Relaxed structures from a DFT study of AlEt3 adsorbed on α-cristobalite SiO2(101) with 4.9 Si-CH3 per nm²

They can include metastable forms and reference structures, such as a clean host or a free molecule. Learned potentials proposed many of the starting structures, and made any amorphous part.

A slab (AlC14H47O56Si32), relaxed in r2SCAN+rVV10 with the first 40 atoms held:
150
Lattice="12.8567 0 0 -2.0524 12.6918 0 0 0 30" pbc="T T F"
H 7.08 2.814 5
H 3.353 5.987 5
H -0.375 9.16 5
H 8.755 12.333 5
H 1.73 0.184 5.474
H 10.859 3.357 5.474
H 7.132 6.53 5.474
H 3.405 9.703 5.474
O 5.86 1.102 6.332
O 2.133 4.275 6.332
O 11.262 7.448 6.332
O 7.535 10.621 6.332
Si 6.589 2.542 6.355
Si 2.862 5.715 6.355
Si -0.866 8.888 6.355
Si 8.264 12.061 6.355
Si 2.254 0.294 6.843
O 9.267 0.518 6.773
Si 11.383 3.467 6.843
O 5.539 3.691 6.773
Si 7.656 6.64 6.843
O 1.812 6.864 6.773
Si 3.929 9.813 6.843
O 10.941 10.037 6.773
O 0 2.816 6.898
O 9.129 5.989 6.898
O 5.402 9.162 6.898
O 1.675 12.335 6.898
Si 5.232 0.017 7.345
O 2.383 1.84 7.29
Si 1.505 3.19 7.345
O 11.512 5.013 7.29
Si 10.634 6.363 7.345
O 7.785 8.186 7.29
Si 6.907 9.536 7.345
O 4.058 11.358 7.29
O 7.806 2.577 7.414
O 4.078 5.75 7.414
O 0.351 8.923 7.414
O 9.48 12.096 7.414
Si 9.103 1.72 7.841
Si 5.376 4.892 7.842
Si 1.648 8.067 7.839
Si 10.778 11.239 7.842
O 10.408 2.672 7.865
O 6.679 5.847 7.866
O 2.955 9.017 7.866
O -0.774 12.191 7.864
O 5.277 0.631 8.841
O 1.546 3.806 8.841
O 10.677 6.982 8.841
O 6.95 10.147 8.843
O 8.892 1.121 9.321
O 5.169 4.295 9.324
O 1.429 7.47 9.319
O 10.572 10.641 9.324
Si 4.741 0.368 10.339
Si 1.013 3.539 10.34
Si 10.144 6.713 10.34
Si 6.423 9.896 10.346
O 0.26 2.113 10.369
O 9.385 5.289 10.359
O 5.665 8.47 10.392
O 1.941 11.631 10.374
O 3.708 1.537 10.75
O 11.005 0.591 10.822
Si 9.545 1.277 10.789
O 7.279 3.767 10.837
Si 5.814 4.44 10.796
O -0.02 4.705 10.762
O 3.547 6.939 10.805
Si 2.081 7.622 10.784
O 9.114 7.881 10.767
O -0.171 10.114 10.828
Si -1.634 10.796 10.793
O 5.39 11.064 10.757
O 9.703 2.831 11.214
O 5.964 5.997 11.226
O 2.247 9.17 11.225
O -1.482 12.348 11.224
Si 8.774 4.158 11.348
Si 5.032 7.32 11.333
O 5.954 0.409 11.412
Si 12.493 0.982 11.351
O 2.227 3.576 11.411
O 11.355 6.74 11.415
O 7.636 9.926 11.416
Si 1.318 10.502 11.357
O 8.571 0.538 11.842
O 4.838 3.696 11.843
O 1.118 6.87 11.835
O 10.253 10.048 11.843
Si 5.221 12.257 11.85
Si 3.539 2.722 11.851
Si -0.182 5.897 11.856
Si 8.954 9.078 11.857
C 12.405 1.547 13.105
C 8.716 4.734 13.098
C 4.91 7.827 13.114
C 1.247 11.057 13.114
H 11.551 2.216 13.231
H 7.958 5.512 13.203
H 4.111 8.56 13.245
H 0.412 11.747 13.25
H 0.442 2.084 13.425
H 9.666 5.15 13.434
H 2.156 11.568 13.432
H 5.84 8.231 13.517
H 2.534 1.323 13.606
C 3.345 2.05 13.553
C -0.34 5.261 13.576
H 4.641 6.9 13.64
C 8.776 8.442 13.575
H 4.273 10.845 13.645
C 5.059 11.596 13.559
H 11.756 4.487 13.666
H 7.96 7.725 13.669
H 12.261 0.694 13.772
H 8.444 3.913 13.765
H 1.087 10.202 13.774
H 6.004 11.13 13.847
H 4.264 1.547 13.86
H 0.614 4.834 13.896
H 9.696 7.938 13.88
H 3.141 2.847 14.271
H 5.881 4.934 14.274
H -0.586 6.071 14.265
H 1.736 7.689 14.319
H 8.592 9.259 14.276
H 4.85 12.393 14.276
H 3.422 5.182 14.81
H 5.328 3.504 15.12
C 5.473 4.583 15.225
C 1.619 7.88 15.39
H 0.752 8.538 15.508
C 4.183 5.331 15.588
H 3.14 9.428 15.552
H 6.364 9.812 15.604
H 1.356 6.922 15.847
Al 4.451 7.258 15.921
H 6.998 7.36 15.897
H 6.25 4.734 15.979
C 2.897 8.46 16.01
H 3.742 4.892 16.495
C 6.231 7.836 16.521
C 6.47 9.348 16.588
H 7.467 9.605 16.959
H 2.718 8.701 17.067
H 5.745 9.841 17.239
H 6.39 7.396 17.517

A slab (AlC14H47O56Si32), relaxed in r2SCAN+rVV10 with the first 40 atoms held:
150
Lattice="12.8567 0 0 -2.0524 12.6918 0 0 0 30" pbc="T T F"
H 7.08 2.814 5
H 3.353 5.987 5
H -0.375 9.16 5
H 8.755 12.333 5
H 1.73 0.184 5.474
H 10.859 3.357 5.474
H 7.132 6.53 5.474
H 3.405 9.703 5.474
O 5.86 1.102 6.332
O 2.133 4.275 6.332
O 11.262 7.448 6.332
O 7.535 10.621 6.332
Si 6.589 2.542 6.355
Si 2.862 5.715 6.355
Si -0.866 8.888 6.355
Si 8.264 12.061 6.355
Si 2.254 0.294 6.843
O 9.267 0.518 6.773
Si 11.383 3.467 6.843
O 5.539 3.691 6.773
Si 7.656 6.64 6.843
O 1.812 6.864 6.773
Si 3.929 9.813 6.843
O 10.941 10.037 6.773
O 0 2.816 6.898
O 9.129 5.989 6.898
O 5.402 9.162 6.898
O 1.675 12.335 6.898
Si 5.232 0.017 7.345
O 2.383 1.84 7.29
Si 1.505 3.19 7.345
O 11.512 5.013 7.29
Si 10.634 6.363 7.345
O 7.785 8.186 7.29
Si 6.907 9.536 7.345
O 4.058 11.358 7.29
O 7.806 2.577 7.414
O 4.078 5.75 7.414
O 0.351 8.923 7.414
O 9.48 12.096 7.414
Si 9.103 1.719 7.843
Si 5.375 4.892 7.838
Si 1.649 8.066 7.845
Si 10.777 11.239 7.839
O 10.408 2.672 7.865
O 6.679 5.846 7.866
O 2.955 9.018 7.865
O -0.774 12.191 7.865
O 5.265 0.636 8.841
O 1.548 3.804 8.84
O 10.674 6.978 8.841
O 6.962 10.151 8.842
O 8.89 1.125 9.325
O 5.16 4.282 9.313
O 1.451 7.484 9.336
O 10.559 10.635 9.315
Si 4.739 0.368 10.344
Si 1.008 3.542 10.338
Si 10.136 6.71 10.338
Si 6.418 9.893 10.337
O 0.251 2.119 10.374
O 9.38 5.285 10.365
O 5.641 8.475 10.353
O 1.946 11.625 10.372
O -0.023 4.713 10.745
O 5.394 11.067 10.747
O 11.001 0.592 10.825
Si 9.54 1.278 10.796
O 3.706 1.529 10.782
O 7.274 3.758 10.819
Si 5.814 4.441 10.777
Si 2.073 7.63 10.819
O 9.102 7.878 10.756
O -0.18 10.113 10.809
Si -1.644 10.793 10.781
O 3.542 6.953 10.874
O 9.695 2.83 11.229
O 5.973 6.002 11.182
O -1.486 12.347 11.203
Si 12.491 0.979 11.349
Si 5.052 7.329 11.328
O 2.224 9.177 11.276
O 5.959 0.409 11.407
O 2.221 3.579 11.409
Si 8.761 4.155 11.351
O 11.345 6.745 11.413
O 7.615 9.9 11.428
Si 1.297 10.514 11.36
O 8.57 0.533 11.849
O 4.837 3.714 11.834
O 10.24 10.051 11.831
Si 5.22 12.251 11.848
Si 3.539 2.737 11.86
Si -0.198 5.891 11.852
O 1.099 6.865 11.85
Si 8.95 9.068 11.853
C 12.417 1.517 13.113
C 8.668 4.727 13.102
C 5.073 7.851 13.111
C 1.161 11.136 13.089
H 0.463 11.975 13.102
H 7.86 5.455 13.21
H 11.545 2.155 13.269
H 0.443 2.077 13.423
H 9.589 5.198 13.444
H 4.142 8.363 13.364
H 5.912 8.503 13.354
C -0.405 5.208 13.548
H 2.109 11.482 13.502
C 5.024 11.572 13.547
C 3.36 2.14 13.591
H 11.716 4.404 13.564
C 8.821 8.425 13.573
H 4.252 10.803 13.583
H 2.559 1.411 13.704
H 5.171 6.919 13.682
H 7.993 7.73 13.713
H 0.763 10.361 13.747
H 12.316 0.648 13.767
H 8.445 3.887 13.763
H 9.744 7.9 13.829
H 4.29 1.677 13.927
H 0.543 4.805 13.911
H 5.961 11.121 13.881
H 2.124 8.553 14.219
H 3.15 2.982 14.254
H -0.729 5.978 14.251
H 8.703 9.248 14.281
H 4.759 12.354 14.262
H 5.418 4.614 14.355
H 2.674 6.092 14.471
H 0.714 7.67 14.76
C 1.73 7.956 15.047
C 2.634 6.754 15.347
C 5.588 4.554 15.435
H 6.401 3.836 15.586
H 6.733 9.485 15.571
H 6.825 6.328 15.65
H 4.687 4.113 15.867
Al 4.462 7.275 15.859
H 1.652 8.626 15.908
H 4.217 9.816 15.854
C 5.885 5.926 16.053
H 2.186 6.141 16.141
C 4.783 9.113 16.478
C 6.253 9.541 16.552
H 6.38 10.567 16.912
H 6.086 5.807 17.127
H 6.829 8.89 17.215
H 4.325 9.208 17.474

A slab (AlC14H47O56Si32), relaxed in r2SCAN+rVV10 with the first 40 atoms held:
150
Lattice="12.8567 0 0 -2.0524 12.6918 0 0 0 30" pbc="T T F"
H 7.08 2.814 5
H 3.353 5.987 5
H -0.375 9.16 5
H 8.755 12.333 5
H 1.73 0.184 5.474
H 10.859 3.357 5.474
H 7.132 6.53 5.474
H 3.405 9.703 5.474
O 5.86 1.102 6.332
O 2.133 4.275 6.332
O 11.262 7.448 6.332
O 7.535 10.621 6.332
Si 6.589 2.542 6.355
Si 2.862 5.715 6.355
Si -0.866 8.888 6.355
Si 8.264 12.061 6.355
Si 2.254 0.294 6.843
O 9.267 0.518 6.773
Si 11.383 3.467 6.843
O 5.539 3.691 6.773
Si 7.656 6.64 6.843
O 1.812 6.864 6.773
Si 3.929 9.813 6.843
O 10.941 10.037 6.773
O 0 2.816 6.898
O 9.129 5.989 6.898
O 5.402 9.162 6.898
O 1.675 12.335 6.898
Si 5.232 0.017 7.345
O 2.383 1.84 7.29
Si 1.505 3.19 7.345
O 11.512 5.013 7.29
Si 10.634 6.363 7.345
O 7.785 8.186 7.29
Si 6.907 9.536 7.345
O 4.058 11.358 7.29
O 7.806 2.577 7.414
O 4.078 5.75 7.414
O 0.351 8.923 7.414
O 9.48 12.096 7.414
Si 9.103 1.719 7.842
Si 5.376 4.893 7.841
Si 1.649 8.066 7.844
Si 10.778 11.239 7.841
O 10.409 2.672 7.865
O 6.681 5.846 7.865
O 2.953 9.019 7.865
O -0.774 12.192 7.865
O 5.28 0.625 8.844
O 1.537 3.807 8.84
O 10.674 6.988 8.837
O 6.951 10.154 8.839
O 8.892 1.126 9.325
O 5.168 4.296 9.323
O 1.445 7.471 9.328
O 10.566 10.643 9.323
Si 4.734 0.368 10.338
Si 0.99 3.553 10.335
Si 10.128 6.728 10.332
Si 6.399 9.9 10.334
O 0.239 2.127 10.383
O 9.371 5.302 10.351
O 5.627 8.483 10.36
O 1.912 11.644 10.378
O 3.707 1.554 10.73
O 9.098 7.897 10.75
O 5.381 11.086 10.736
O 10.989 0.601 10.848
Si 9.53 1.29 10.799
O 7.272 3.777 10.85
Si 5.815 4.467 10.793
O -0.036 4.725 10.751
Si 2.077 7.628 10.806
O -0.192 10.117 10.845
Si -1.653 10.802 10.797
O 3.54 6.946 10.863
O 9.694 2.845 11.216
O 5.968 6.021 11.211
O 2.228 9.182 11.233
O -1.494 12.357 11.221
O 5.931 0.406 11.429
Si 12.481 0.99 11.364
O 2.212 3.592 11.401
Si 8.768 4.176 11.351
O 11.337 6.761 11.409
Si 5.036 7.348 11.358
O 7.603 9.923 11.417
Si 1.298 10.51 11.364
O 8.546 0.558 11.847
Si 3.537 2.751 11.808
O 4.83 3.724 11.84
O 1.095 6.882 11.847
O 10.22 10.065 11.841
Si -0.205 5.912 11.851
Si 8.928 9.083 11.85
Si 5.209 12.257 11.852
C 12.419 1.541 13.124
C 8.731 4.762 13.102
C 5.016 7.914 13.114
C 1.225 11.082 13.118
H 0.369 11.748 13.248
H 11.61 2.261 13.26
H 7.792 5.28 13.305
H 9.545 5.452 13.324
H 4.117 8.503 13.307
H 5.879 8.534 13.358
H 2.123 11.621 13.427
H 0.487 2.016 13.453
C 3.34 2.105 13.529
H 2.621 1.292 13.613
H 11.598 4.578 13.635
C -0.405 5.251 13.556
H 7.98 7.676 13.647
C 8.759 8.433 13.564
H 4.26 10.818 13.613
C 5.045 11.572 13.55
H 12.223 0.689 13.779
H 8.801 3.917 13.79
H 5.007 7.058 13.792
H 1.09 10.233 13.792
H 5.985 11.102 13.847
H 4.311 1.741 13.882
H 0.489 4.699 13.852
H 9.702 7.982 13.88
H 6.618 2.339 14.11
H 2.974 2.943 14.134
H 2.793 5.188 14.129
H -0.543 6.064 14.272
H 8.527 9.242 14.261
H 4.825 12.361 14.27
H 5.13 4.888 14.865
H 7.841 1.672 15.185
C 6.934 2.284 15.159
C 3.057 5.471 15.153
H 3.146 6.561 15.153
H 7.222 3.299 15.444
C 4.339 4.764 15.617
H 5.566 0.718 15.814
H 2.201 5.223 15.787
H 2.443 0.223 15.875
C 5.82 1.755 16.072
Al 4.184 2.855 16.086
H 1.663 2.598 16.419
H 4.727 5.268 16.514
C 2.424 0.622 16.894
C 2.54 2.153 16.907
H 6.195 1.691 17.103
H 3.256 0.154 17.425
H 1.501 0.265 17.36
H 2.486 2.513 17.944

A slab (AlC14H47O56Si32), relaxed in r2SCAN+rVV10 with the first 40 atoms held:
150
Lattice="12.8567 0 0 -2.0524 12.6918 0 0 0 30" pbc="T T F"
H 7.08 2.814 5
H 3.353 5.987 5
H -0.375 9.16 5
H 8.755 12.333 5
H 1.73 0.184 5.474
H 10.859 3.357 5.474
H 7.132 6.53 5.474
H 3.405 9.703 5.474
O 5.86 1.102 6.332
O 2.133 4.275 6.332
O 11.262 7.448 6.332
O 7.535 10.621 6.332
Si 6.589 2.542 6.355
Si 2.862 5.715 6.355
Si -0.866 8.888 6.355
Si 8.264 12.061 6.355
Si 2.254 0.294 6.843
O 9.267 0.518 6.773
Si 11.383 3.467 6.843
O 5.539 3.691 6.773
Si 7.656 6.64 6.843
O 1.812 6.864 6.773
Si 3.929 9.813 6.843
O 10.941 10.037 6.773
O 0 2.816 6.898
O 9.129 5.989 6.898
O 5.402 9.162 6.898
O 1.675 12.335 6.898
Si 5.232 0.017 7.345
O 2.383 1.84 7.29
Si 1.505 3.19 7.345
O 11.512 5.013 7.29
Si 10.634 6.363 7.345
O 7.785 8.186 7.29
Si 6.907 9.536 7.345
O 4.058 11.358 7.29
O 7.806 2.577 7.414
O 4.078 5.75 7.414
O 0.351 8.923 7.414
O 9.48 12.096 7.414
Si 9.102 1.72 7.841
Si 5.375 4.892 7.841
Si 1.648 8.065 7.842
Si 10.778 11.24 7.841
O 10.408 2.671 7.866
O 6.68 5.845 7.865
O 2.953 9.019 7.866
O -0.773 12.192 7.865
O 5.28 0.641 8.838
O 1.553 3.804 8.84
O 10.671 6.978 8.843
O 6.948 10.151 8.844
O 8.88 1.119 9.319
O 5.16 4.291 9.32
O 1.437 7.469 9.325
O 10.577 10.646 9.325
Si 4.744 0.358 10.331
Si 1.012 3.528 10.333
Si 10.142 6.699 10.342
O 5.668 8.435 10.347
Si 6.416 9.865 10.341
O 1.943 11.616 10.328
O 0.264 2.098 10.355
O 9.395 5.269 10.363
O -0.023 4.695 10.744
O 11 0.583 10.798
Si 9.536 1.262 10.786
O 3.701 1.508 10.769
O 7.275 3.754 10.816
Si 5.811 4.433 10.79
O 3.548 6.934 10.832
Si 2.082 7.605 10.798
O 9.106 7.857 10.779
Si -1.645 10.797 10.8
O 5.375 11.019 10.78
O -0.178 10.121 10.852
O 9.687 2.811 11.229
O 5.962 5.983 11.231
O 2.232 9.16 11.236
O -1.494 12.344 11.249
Si 12.48 0.983 11.345
Si 8.762 4.144 11.347
Si 5.043 7.318 11.345
Si 1.325 10.503 11.325
O 5.951 0.377 11.41
O 2.223 3.56 11.408
O 11.359 6.735 11.41
O 7.624 9.893 11.42
O 8.571 0.502 11.833
O 4.842 3.677 11.834
Si -0.188 5.876 11.85
O 1.113 6.849 11.842
O 10.241 10.036 11.835
Si 3.537 2.712 11.85
Si 8.947 9.056 11.864
Si 5.218 12.226 11.858
C 12.347 1.574 13.083
H 11.585 2.352 13.137
C 8.672 4.724 13.097
C 4.981 7.914 13.088
C 1.316 11.107 13.084
H 7.826 5.405 13.21
H 4.243 8.713 13.171
H 0.351 11.575 13.301
H 2.101 11.831 13.301
H 9.57 5.253 13.416
H 5.938 8.308 13.432
H 0.422 1.985 13.475
C -0.391 5.188 13.543
H 2.576 1.318 13.648
C 3.358 2.074 13.568
H 11.644 4.474 13.583
C 8.809 8.447 13.595
C 5.033 11.616 13.586
H 12.038 0.753 13.732
H 8.046 7.678 13.718
H 1.484 10.229 13.718
H 4.198 10.924 13.699
H 8.513 3.879 13.771
H 0.519 4.666 13.846
H 4.679 7.107 13.759
H 4.299 1.623 13.89
H 9.767 8.024 13.908
H 5.942 11.096 13.896
H -0.258 8.345 14.052
H 10.889 11.146 14.236
H 3.124 2.882 14.264
H -0.587 5.98 14.267
H 8.577 9.274 14.27
H 4.875 12.452 14.271
H 2.249 8.324 14.514
H 1.546 6.769 14.897
C 0.138 8.458 15.071
C 1.532 7.826 15.174
C -1.571 11.399 15.228
H -1.331 12.469 15.193
Al 0.064 10.362 15.569
H -0.568 7.907 15.71
H 3.601 0.464 15.979
H 9.276 11.728 16.072
H 1.933 7.906 16.188
H 9.909 10.111 16.349
H 2.471 10.797 16.273
C 10.191 11.165 16.285
C 1.501 11.092 16.696
C 1.466 12.609 16.922
H 10.521 11.466 17.283
H 2.578 0.232 17.381
H 4.327 0.267 17.57
H 1.464 10.574 17.665

A slab (AlC14H47O56Si32), relaxed in r2SCAN+rVV10 with the first 40 atoms held:
150
Lattice="12.8567 0 0 -2.0524 12.6918 0 0 0 30" pbc="T T F"
H 7.08 2.814 5
H 3.353 5.987 5
H -0.375 9.16 5
H 8.755 12.333 5
H 1.73 0.184 5.474
H 10.859 3.357 5.474
H 7.132 6.53 5.474
H 3.405 9.703 5.474
O 5.86 1.102 6.332
O 2.133 4.275 6.332
O 11.262 7.448 6.332
O 7.535 10.621 6.332
Si 6.589 2.542 6.355
Si 2.862 5.715 6.355
Si -0.866 8.888 6.355
Si 8.264 12.061 6.355
Si 2.254 0.294 6.843
O 9.267 0.518 6.773
Si 11.383 3.467 6.843
O 5.539 3.691 6.773
Si 7.656 6.64 6.843
O 1.812 6.864 6.773
Si 3.929 9.813 6.843
O 10.941 10.037 6.773
O 0 2.816 6.898
O 9.129 5.989 6.898
O 5.402 9.162 6.898
O 1.675 12.335 6.898
Si 5.232 0.017 7.345
O 2.383 1.84 7.29
Si 1.505 3.19 7.345
O 11.512 5.013 7.29
Si 10.634 6.363 7.345
O 7.785 8.186 7.29
Si 6.907 9.536 7.345
O 4.058 11.358 7.29
O 7.806 2.577 7.414
O 4.078 5.75 7.414
O 0.351 8.923 7.414
O 9.48 12.096 7.414
Si 5.374 4.894 7.834
Si 1.648 8.068 7.841
Si 10.776 11.236 7.835
Si 9.101 1.716 7.867
O 10.409 2.666 7.867
O 6.679 5.844 7.864
O 2.954 9.02 7.864
O -0.775 12.189 7.865
O 5.253 0.657 8.83
O 1.552 3.832 8.831
O 10.681 7.02 8.825
O 7.018 10.1 8.845
O 5.141 4.285 9.304
O 1.434 7.495 9.329
O 10.546 10.616 9.301
O 8.913 1.181 9.4
O 0.229 2.156 10.313
Si 1.002 3.575 10.326
O 9.391 5.324 10.297
Si 10.144 6.754 10.323
Si 4.765 0.45 10.351
Si 6.485 9.981 10.354
O 1.988 11.708 10.465
O 5.58 8.663 10.55
O 5.611 11.322 10.57
O -0.143 10.162 10.741
Si -1.622 10.806 10.745
O 3.762 1.627 10.797
O 7.251 3.828 10.803
Si 5.797 4.531 10.755
O -0.022 4.746 10.754
O 3.551 7.002 10.818
Si 2.082 7.668 10.796
O 9.111 7.91 10.781
Si 9.54 1.378 10.882
O 10.989 0.689 10.981
O 5.992 6.108 11.064
O -1.489 12.371 11.114
O 2.242 9.221 11.236
Si 12.546 1.025 11.345
O 9.643 2.927 11.311
Si 8.721 4.274 11.335
O 6.039 0.531 11.351
O 2.202 3.599 11.411
O 11.353 6.777 11.398
Si 5.028 7.381 11.379
O 7.69 9.987 11.432
Si 1.306 10.546 11.367
O 4.81 3.866 11.843
O 1.112 6.917 11.842
O 10.313 10.059 11.833
Si 5.23 12.295 11.8
Si 3.556 2.83 11.877
Si -0.184 5.938 11.851
Si 8.994 9.113 11.876
O 8.574 0.651 12.045
H 4.014 10.553 12.847
H 7.888 5.893 12.89
C 8.552 5.034 12.999
C -0.124 1.569 13.081
C 1.114 11.064 13.128
C 4.953 7.655 13.201
C 4.819 11.197 13.214
H 0.275 11.758 13.213
H 0.922 1.764 13.314
H 12.174 2.484 13.267
H 9.492 5.384 13.426
H 4.12 8.307 13.469
H 5.662 10.549 13.453
H 2 11.557 13.531
C 3.426 2.24 13.616
C -0.356 5.328 13.576
H 5.864 8.098 13.606
C 8.861 8.526 13.613
H 2.921 1.279 13.708
H 8.095 4.342 13.705
H 11.652 4.658 13.716
H 4.796 6.692 13.693
H 12.367 0.804 13.768
H 6.224 1.13 13.807
H 7.979 7.922 13.813
H 0.892 10.199 13.757
H 7.607 11.291 13.822
H 10.194 3.234 13.916
H 0.547 4.789 13.872
H 9.741 7.928 13.861
H 4.428 2.131 14.033
H 4.486 11.683 14.127
Al 8.825 1.025 14.218
H 2.889 2.968 14.229
H -0.477 6.173 14.258
H 8.843 9.39 14.281
H 6.861 2.603 14.441
C 6.924 1.512 14.555
C 9.997 2.543 14.739
C 7.614 11.975 14.677
H 8.677 12.208 14.834
H 10.973 2.142 15.025
H 8.428 3.7 15.772
H 6.057 10.932 15.814
C 9.437 3.319 15.943
C 7.094 11.257 15.93
C 6.422 1.136 15.958
H 6.403 0.052 16.107
H 5.41 1.504 16.162
H 10.063 4.178 16.211
H 7.679 10.367 16.186
H 7.069 1.542 16.74
H 9.382 2.684 16.832
H 7.118 11.909 16.808

A slab (C8H32O56Si32), relaxed in r2SCAN+rVV10 with the first 40 atoms held:
128
Lattice="12.8567 0 0 -2.0524 12.6918 0 0 0 26" pbc="T T F"
H 7.08 2.814 5
H 3.353 5.987 5
H -0.375 9.16 5
H 8.755 12.333 5
H 1.73 0.184 5.474
H 10.859 3.357 5.474
H 7.132 6.53 5.474
H 3.405 9.703 5.474
O 5.86 1.102 6.332
O 2.133 4.275 6.332
O 11.262 7.448 6.332
O 7.535 10.621 6.332
Si 6.589 2.542 6.355
Si 2.862 5.715 6.355
Si -0.866 8.888 6.355
Si 8.264 12.061 6.355
Si 2.254 0.294 6.843
O 9.267 0.518 6.773
Si 11.383 3.467 6.843
O 5.539 3.691 6.773
Si 7.656 6.64 6.843
O 1.812 6.864 6.773
Si 3.929 9.813 6.843
O 10.941 10.037 6.773
O 0 2.816 6.898
O 9.129 5.989 6.898
O 5.402 9.162 6.898
O 1.675 12.335 6.898
Si 5.232 0.017 7.345
O 2.383 1.84 7.29
Si 1.505 3.19 7.345
O 11.512 5.013 7.29
Si 10.634 6.363 7.345
O 7.785 8.186 7.29
Si 6.907 9.536 7.345
O 4.058 11.358 7.29
O 7.806 2.577 7.414
O 4.078 5.75 7.414
O 0.351 8.923 7.414
O 9.48 12.096 7.414
Si 9.103 1.72 7.841
Si 5.375 4.893 7.841
Si 1.648 8.066 7.841
Si 10.777 11.239 7.841
O 10.408 2.672 7.865
O 6.681 5.846 7.865
O 2.954 9.018 7.865
O -0.774 12.191 7.865
O 5.276 0.633 8.841
O 1.549 3.805 8.842
O 10.677 6.979 8.841
O 6.951 10.153 8.841
O 8.892 1.121 9.322
O 5.163 4.293 9.321
O 1.436 7.468 9.322
O 10.565 10.639 9.32
Si 4.743 0.362 10.34
Si 1.017 3.536 10.34
Si 10.146 6.708 10.34
Si 6.418 9.88 10.34
O 0.263 2.11 10.366
O 9.394 5.281 10.366
O 5.665 8.454 10.361
O 1.936 11.629 10.365
O 11.007 0.591 10.821
Si 9.543 1.272 10.791
O 3.712 1.528 10.766
O 7.279 3.763 10.819
Si 5.816 4.445 10.789
O -0.015 4.702 10.765
O 3.551 6.937 10.819
Si 2.088 7.619 10.79
O 9.113 7.873 10.767
O -0.177 10.107 10.819
Si -1.639 10.791 10.788
O 5.385 11.044 10.767
O 9.696 2.824 11.226
O 5.97 5.997 11.222
O 2.242 9.171 11.224
O -1.483 12.343 11.219
Si 12.496 0.979 11.346
Si 8.767 4.152 11.347
Si 5.041 7.326 11.344
Si 1.311 10.499 11.346
O 5.956 0.394 11.412
O 2.229 3.567 11.414
O 11.36 6.742 11.412
O 7.63 9.911 11.414
O 8.574 0.522 11.84
O 4.847 3.698 11.84
O 1.12 6.87 11.841
O 10.247 10.045 11.839
Si 3.549 2.724 11.854
Si -0.179 5.897 11.853
Si 8.95 9.07 11.854
Si 5.222 12.242 11.854
C 12.417 1.542 13.101
C 8.682 4.723 13.101
C 4.958 7.895 13.097
C 1.226 11.07 13.099
H 11.603 2.26 13.22
H 7.837 5.402 13.224
H 4.158 8.63 13.205
H 0.376 11.744 13.222
H 0.481 2.025 13.431
H 9.583 5.25 13.417
H 5.886 8.359 13.435
H 2.123 11.605 13.414
C 3.382 2.088 13.574
C -0.353 5.259 13.571
C 8.784 8.434 13.574
C 5.05 11.608 13.574
H 2.595 1.34 13.667
H 11.691 4.539 13.666
H 7.998 7.686 13.667
H 4.228 10.899 13.675
H 12.218 0.696 13.762
H 8.53 3.873 13.77
H 4.734 7.055 13.757
H 1.08 10.22 13.77
H 4.322 1.627 13.885
H 0.572 4.761 13.874
H 9.724 7.973 13.885
H 5.969 11.1 13.872
H 3.164 2.903 14.267
H -0.536 6.077 14.27
H 8.567 9.25 14.267
H 4.88 12.431 14.271

The free adsorbate (AlC6H15), relaxed in r2SCAN+rVV10:
22
AlC6H15
Al -0.015 -0.013 0.074
C 0.993 -2.735 -0.566
C -0.282 -1.9 -0.394
H 0.782 -3.78 -0.812
H 1.627 -2.34 -1.363
H 1.599 -2.735 0.343
H -0.92 -2.35 0.38
H -0.897 -1.956 -1.302
C 1.923 2.142 0.758
C 1.778 0.63 0.548
H 1.262 2.503 1.549
H 2.942 2.433 1.031
H 1.662 2.699 -0.144
H 2.485 0.285 -0.217
H 2.096 0.096 1.455
C -2.874 0.642 -0.413
C -1.544 1.219 0.09
H -2.797 0.304 -1.449
H -3.185 -0.224 0.175
H -3.689 1.37 -0.372
H -1.666 1.596 1.116
H -1.279 2.115 -0.486
